Relaxed structures from a DFT study of EtSH adsorbed on a free monolayer of MoS2

They can include metastable forms and reference structures, such as a clean host or a free molecule. Learned potentials proposed many of the starting structures, and made any amorphous part.

A slab (C2H6Mo16S33), relaxed in r2SCAN+rVV10 with the first atom held:
57
Lattice="12.6927 0 0 -6.3464 10.9922 0 0 0 24" pbc="T T F"
S 1.587 0.916 5
S 4.762 0.915 4.998
S 7.938 0.915 5
S 11.108 0.915 5.003
S 0.002 3.664 5.002
S 3.175 3.665 5
S 6.349 3.666 4.999
S 9.523 3.664 5.002
S -1.582 6.411 5
S 1.591 6.412 5.002
S 4.764 6.413 5.002
S 7.935 6.414 4.998
S -3.171 9.162 4.998
S 0.004 9.16 5.001
S 3.177 9.16 5.003
S 6.348 9.159 5.003
Mo 0.002 1.832 6.557
Mo 3.176 1.831 6.554
Mo 6.349 1.831 6.552
Mo 9.522 1.832 6.558
Mo -1.584 4.581 6.557
Mo 1.589 4.58 6.557
Mo 4.762 4.581 6.556
Mo 7.937 4.583 6.554
Mo -3.17 7.329 6.552
Mo 0.004 7.328 6.557
Mo 3.177 7.327 6.558
Mo 6.351 7.327 6.559
Mo -4.757 10.076 6.556
Mo -1.584 10.076 6.554
Mo 1.59 10.076 6.557
Mo 4.763 10.076 6.559
S 1.59 0.915 8.111
S 4.763 0.916 8.11
S 7.934 0.917 8.112
S 11.109 0.916 8.113
S 0.003 3.665 8.113
S 3.175 3.662 8.11
S 6.351 3.662 8.103
S 9.521 3.666 8.113
S -1.585 6.414 8.111
S 1.59 6.412 8.113
S 4.764 6.411 8.116
S 7.94 6.415 8.11
S -3.17 9.159 8.11
S 0.002 9.16 8.111
S 3.176 9.159 8.114
S 6.351 9.159 8.114
H 4.767 4.441 10.423
H 7.489 4.498 10.652
H 6.114 2.359 10.911
C 5.236 4.274 11.395
S 6.763 5.259 11.491
H 4.49 2.262 11.597
C 5.443 2.794 11.656
H 4.582 4.72 12.148
H 5.878 2.626 12.641

A slab (C2H6Mo16S33), relaxed in r2SCAN+rVV10 with the first atom held:
57
Lattice="12.6927 0 0 -6.3464 10.9922 0 0 0 24" pbc="T T F"
S 1.587 0.916 5
S 4.761 0.918 4.996
S 7.935 0.916 5
S 11.107 0.916 5
S 0.001 3.664 5.001
S 3.175 3.665 5.001
S 6.348 3.665 5
S 9.521 3.664 5.001
S -1.585 6.41 5
S 1.588 6.411 5.001
S 4.761 6.412 5.002
S 7.933 6.411 5
S -3.174 9.158 4.995
S 0.003 9.158 4.997
S 3.175 9.159 5
S 6.347 9.159 5
Mo -1.586 10.075 6.548
Mo 0 1.832 6.555
Mo 3.176 1.832 6.554
Mo 6.348 1.832 6.553
Mo 9.521 1.832 6.556
Mo -1.585 4.58 6.556
Mo 1.588 4.579 6.557
Mo 4.761 4.58 6.557
Mo 7.934 4.58 6.556
Mo -3.172 7.327 6.553
Mo 0.001 7.327 6.555
Mo 3.175 7.327 6.557
Mo 6.348 7.327 6.557
Mo -4.758 10.074 6.554
Mo 1.588 10.076 6.555
Mo 4.761 10.076 6.554
S 1.588 0.915 8.107
S 4.763 0.914 8.106
S 7.933 0.915 8.11
S 11.107 0.915 8.111
S 0.001 3.663 8.112
S 3.175 3.663 8.112
S 6.348 3.663 8.112
S 9.52 3.664 8.112
S -1.586 6.413 8.111
S 1.587 6.412 8.111
S 4.761 6.412 8.112
S 7.935 6.413 8.112
S -3.17 9.158 8.104
S -0.002 9.161 8.109
S 3.174 9.16 8.111
S 6.347 9.16 8.111
H -2.245 10.258 10.541
H -4.95 10.567 10.562
H 3.032 1.536 10.816
S -4.4 9.784 11.507
C -2.747 10.547 11.467
C 3.581 1.062 11.633
H 4.6 1.458 11.622
H -2.21 10.067 12.287
H 3.103 1.349 12.57

A slab (C2H6Mo16S33), relaxed in r2SCAN+rVV10 with the first atom held:
57
Lattice="12.6927 0 0 -6.3464 10.9922 0 0 0 24" pbc="T T F"
S 1.587 0.916 5
S 4.761 0.916 5.001
S 7.933 0.916 5.002
S 11.105 0.916 5.002
S -0.001 3.663 5
S 3.174 3.663 4.998
S 6.346 3.663 5.002
S 9.519 3.664 5.002
S -1.585 6.412 5
S 1.587 6.413 4.999
S 4.761 6.411 5
S 7.934 6.412 5
S -3.172 9.162 5
S 0.001 9.161 5.002
S 3.173 9.161 5.001
S 6.347 9.161 5
Mo 0 1.832 6.556
Mo 3.173 1.832 6.555
Mo 6.346 1.832 6.557
Mo 9.519 1.832 6.558
Mo -1.587 4.58 6.556
Mo 1.587 4.579 6.553
Mo 4.759 4.578 6.557
Mo 7.932 4.58 6.556
Mo -3.171 7.329 6.554
Mo 0.001 7.328 6.556
Mo 3.173 7.329 6.554
Mo 6.348 7.329 6.554
Mo -4.759 10.077 6.556
Mo -1.586 10.077 6.556
Mo 1.587 10.076 6.558
Mo 4.76 10.076 6.557
S 1.587 0.916 8.111
S 4.759 0.917 8.113
S 7.933 0.916 8.113
S 11.107 0.916 8.112
S 0.001 3.664 8.11
S 3.17 3.662 8.11
S 6.345 3.663 8.114
S 9.519 3.665 8.112
S -1.586 6.413 8.111
S 1.588 6.41 8.111
S 4.76 6.413 8.106
S 7.936 6.415 8.108
S -3.172 9.161 8.111
S 0 9.16 8.112
S 3.174 9.159 8.112
S 6.347 9.16 8.111
H 6.528 5.433 10.392
H 3.83 5.451 10.664
H 5.287 7.557 10.953
C 6.094 5.599 11.38
S 4.534 4.669 11.501
H 6.928 7.573 11.603
C 5.955 7.08 11.673
H 6.751 5.112 12.104
H 5.548 7.247 12.671

A slab (C2H6Mo16S33), relaxed in r2SCAN+rVV10 with the first atom held:
57
Lattice="12.6927 0 0 -6.3464 10.9922 0 0 0 24" pbc="T T F"
S 1.587 0.916 5
S 4.76 0.916 4.999
S 7.935 0.915 5
S 11.107 0.916 5.001
S 0.002 3.664 4.999
S 3.173 3.665 4.996
S 6.347 3.665 4.996
S 9.523 3.664 4.997
S -1.585 6.414 5
S 1.588 6.414 5.001
S 4.76 6.415 5
S 7.934 6.415 4.999
S -3.172 9.161 5.001
S 0.002 9.161 5.002
S 3.174 9.161 5.003
S 6.347 9.161 5.002
Mo 7.936 4.581 6.55
Mo 0.001 1.833 6.556
Mo 3.174 1.835 6.553
Mo 6.347 1.832 6.552
Mo 9.521 1.833 6.555
Mo -1.584 4.581 6.554
Mo 1.589 4.58 6.554
Mo 4.758 4.58 6.552
Mo -3.172 7.329 6.556
Mo 0.002 7.329 6.557
Mo 3.174 7.329 6.558
Mo 6.348 7.328 6.556
Mo -4.758 10.077 6.557
Mo -1.585 10.077 6.556
Mo 1.588 10.077 6.558
Mo 4.761 10.077 6.558
S 1.588 0.918 8.111
S 4.759 0.918 8.11
S 7.933 0.919 8.112
S 11.107 0.918 8.112
S 0.002 3.665 8.11
S 3.175 3.665 8.111
S 6.349 3.667 8.1
S 9.521 3.666 8.108
S -1.585 6.412 8.111
S 1.588 6.411 8.112
S 4.761 6.41 8.112
S 7.934 6.41 8.111
S -3.172 9.161 8.112
S 0.001 9.161 8.113
S 3.174 9.161 8.113
S 6.348 9.16 8.112
H 6.063 2.08 10.487
H 5.549 4.758 10.663
H 7.907 3.776 10.825
C 6.201 2.598 11.438
H 8.32 2.212 11.533
C 7.636 3.062 11.606
S 4.977 3.942 11.567
H 5.916 1.901 12.229
H 7.782 3.547 12.572
